Relaxed point defects in ScNi3 (R-3m)

Each is one defect in a periodic cell, named by the atoms that it adds and removes. Nearby atoms may have rearranged, and its site needn't be the most stable one. Unless it was free, the lattice is the bulk crystal's, which may come from another functional.

One interstitial H atom (HNi27Sc9, net moment 5.5 μB), relaxed in r2SCAN with the lattice free:
37
Lattice="7.1784 4.1412 -0.0034 -14.3568 0 0 -14.3568 -11.0498 7.8683" pbc="T T T"
Ni -7.2 1.361 -0.001
Ni -2.362 1.361 -0.001
Ni -4.781 2.768 0.029
Ni 0.004 2.761 0.006
Ni 4.79 2.761 0.006
Ni -15.541 -2.082 1.968
Ni -13.175 -2.074 1.956
Ni -10.744 -2.074 1.956
Ni -8.378 -2.082 1.968
Ni -5.973 -2.083 1.967
Ni -3.59 -2.083 1.967
Ni -11.96 0.017 1.96
Ni -7.186 0.008 1.968
Ni -2.377 0.008 1.968
Sc -11.96 -4.14 3.136
Sc -16.746 -4.148 3.288
Sc -7.174 -4.148 3.288
Ni -19.138 -5.506 3.924
Ni -7.192 -1.394 3.931
Ni -2.371 -1.394 3.931
Sc -14.344 -2.772 4.576
Sc -9.575 -2.772 4.576
Sc -4.781 -2.75 4.56
H -11.96 -4.152 5.156
Ni -19.138 -6.874 5.928
Ni -14.365 -6.927 5.896
Ni -9.555 -6.927 5.896
Ni -13.187 -4.853 5.932
Ni -10.732 -4.853 5.932
Ni -17.934 -4.815 5.893
Ni -15.572 -4.841 5.899
Ni -8.347 -4.841 5.899
Ni -5.985 -4.815 5.893
Sc -11.96 -6.897 7.803
Ni -11.96 -9.643 7.866
Sc -21.52 -6.916 7.859
Sc -16.756 -6.916 7.859
